Relaxed crystal structures

BaAuSi (P-6m2), relaxed in r2SCAN:
{"group": "P-6m2", "cell": {"a": 4.332, "c": 5.023}, "sites": [["Ba", "1a", 0, 0, 0], ["Au", "1d", "1/3", "2/3", 0.5], ["Si", "1f", "2/3", "1/3", 0.5]]}

LiBaGe2 (Pnma), relaxed in r2SCAN:
{"group": "Pnma", "cell": {"a": 7.424, "b": 4.649, "c": 11.908}, "sites": [["Li", "4c", 0.1153, 0.25, 0.0636], ["Ba", "4c", 0.134, 0.25, 0.36], ["Ge", "4c", 0.0348, 0.25, 0.8393], ["Ge", "4c", 0.2021, 0.25, 0.6537]]}

BaZn2Sb2 (Pnma), relaxed in PBEsol:
{"group": "Pnma", "cell": {"a": 10.364, "b": 4.483, "c": 11.516}, "sites": [["Ba", "4c", 0.2472, 0.25, 0.1797], ["Zn", "4c", 0.0555, 0.25, 0.8796], ["Zn", "4c", 0.0937, 0.25, 0.4545], ["Sb", "4c", 0.3496, 0.25, 0.4655], ["Sb", "4c", 0.4705, 0.25, 0.8364]]}
